Relaxed crystal structures

Zn(IO3)2 (P3), relaxed in r2SCAN+rVV10:
{"group": "P3", "cell": {"a": 5.585, "c": 4.614}, "sites": [["Zn", "1a", 0, 0, 0.088], ["I", "1b", "1/3", "2/3", 0.0632], ["I", "1c", "2/3", "1/3", 0.5329], ["O", "3d", 0.256, 0.3537, 0.8616], ["O", "3d", 0.7286, 0.6423, 0.3369]]}

Zn2B2O5 (Cm), relaxed in r2SCAN+rVV10:
{"group": "Cm", "cell": {"a": 5.09, "b": 12.471, "c": 3.19, "beta": 105.35}, "sites": [["Zn", "4b", 0.416, 0.1697, 0.16], ["B", "4b", 0.869, 0.0985, 0.9016], ["O", "2a", 0.9895, 0, 0.8695], ["O", "4b", 0.034, 0.1776, 0.1243], ["O", "4b", 0.5952, 0.115, 0.7373]]}

Zn(BrO3)2 (P3), relaxed in r2SCAN+rVV10:
{"group": "P3", "cell": {"a": 5.326, "c": 5.005}, "sites": [["Zn", "1a", 0, 0, 0.088], ["Br", "1b", "1/3", "2/3", 0.9965], ["Br", "1c", "2/3", "1/3", 0.4645], ["O", "3d", 0.2568, 0.3534, 0.8514], ["O", "3d", 0.7191, 0.6414, 0.3277]]}

Zn(IO3)Cl (R3), relaxed in r2SCAN+rVV10:
{"group": "R3", "cell": {"a": 5.111, "c": 17.4}, "sites": [["Zn", "3a", 0, 0, 0.047], ["Cl", "3a", 0, 0, 0.1726], ["I", "3a", 0, 0, 0.6141], ["O", "9b", 0.3528, 0.3267, 0.9965]]}

ZnB2O4 (C2), relaxed in r2SCAN+D4:
{"group": "C2", "cell": {"a": 5.37, "b": 4.299, "c": 5.839, "beta": 94.89}, "sites": [["Zn", "2a", 0, 0, 0], ["B", "4c", 0.7447, 0.1165, 0.3852], ["O", "4c", 0.7495, 0.2213, 0.1685], ["O", "4c", 0.7525, 0.7967, 0.4188]]}

ZnB2O4 (C2), relaxed in r2SCAN+rVV10:
{"group": "C2", "cell": {"a": 5.358, "b": 4.296, "c": 5.828, "beta": 94.93}, "sites": [["Zn", "2a", 0, 0, 0], ["B", "4c", 0.7444, 0.1132, 0.385], ["O", "4c", 0.7488, 0.2194, 0.1683], ["O", "4c", 0.7523, 0.7929, 0.4179]]}
